Relaxed point defects in CdIn2GeN4 (I-42m)

Each is one defect in a periodic cell, named by the atoms that it adds and removes. Nearby atoms may have rearranged, and its site needn't be the most stable one. Unless it was free, the lattice is the bulk crystal's, which may come from another functional.

In in place of one Cd atom (Cd7Ge8In17N32, charge +1), relaxed in r2SCAN:
64
Lattice="-9.9397 0 0 0 -9.9397 0 -4.9699 -4.9699 9.2714" pbc="T T T"
Ge -7.469 -7.468 0.015
Cd -9.939 -4.971 0.002
Cd -4.97 -4.97 0.001
Ge -2.471 -2.47 0.016
Cd -4.969 -0.001 0.002
N -1.352 -8.587 1.054
N -6.384 -8.543 1.099
N -8.542 -6.384 1.1
N -3.537 -6.402 1.089
N -1.396 -3.555 1.1
N -6.401 -3.538 1.088
N -8.586 -1.352 1.053
N -3.554 -1.397 1.101
In -7.448 -9.936 2.337
In -2.491 -9.943 2.338
In -4.968 -7.456 2.307
In -9.936 -7.447 2.338
In -7.455 -4.968 2.308
In -2.484 -4.971 2.308
In -9.942 -2.49 2.337
In -4.971 -2.484 2.308
N -11.012 -11.014 3.539
N -6.048 -11.023 3.534
N -8.866 -8.866 3.538
N -3.891 -8.857 3.534
N -11.023 -6.049 3.534
N -6.047 -6.049 3.52
N -8.856 -3.892 3.534
N -3.891 -3.893 3.521
Cd -7.456 -12.423 4.648
Ge -9.941 -9.938 4.646
Ge -4.971 -9.939 4.63
Cd -12.423 -7.457 4.647
Cd -7.453 -7.453 4.628
Ge -9.941 -4.969 4.63
Ge -4.971 -4.97 4.617
Cd -2.486 -2.486 4.629
N -8.863 -11.016 5.746
N -3.889 -11.016 5.73
N -11.016 -8.863 5.746
N -6.051 -8.863 5.73
N -8.863 -6.05 5.73
N -3.898 -6.042 5.728
N -11.015 -3.889 5.73
N -6.041 -3.898 5.728
In -4.974 -12.417 6.927
In -4.967 -7.462 6.927
In -12.417 -4.972 6.927
In -7.462 -4.966 6.927
In -9.942 -12.425 6.958
In -12.427 -9.941 6.958
In -7.454 -9.936 6.957
In -9.938 -7.453 6.958
N -13.559 -13.559 8.21
N -8.527 -13.514 8.165
N -11.37 -11.37 8.177
N -6.366 -11.353 8.165
N -13.514 -8.527 8.165
N -8.509 -8.509 8.177
N -11.352 -6.365 8.165
N -6.32 -6.32 8.211
Ge -7.442 -12.438 9.246
Ge -12.439 -7.44 9.246
In -4.969 -4.969 9.27
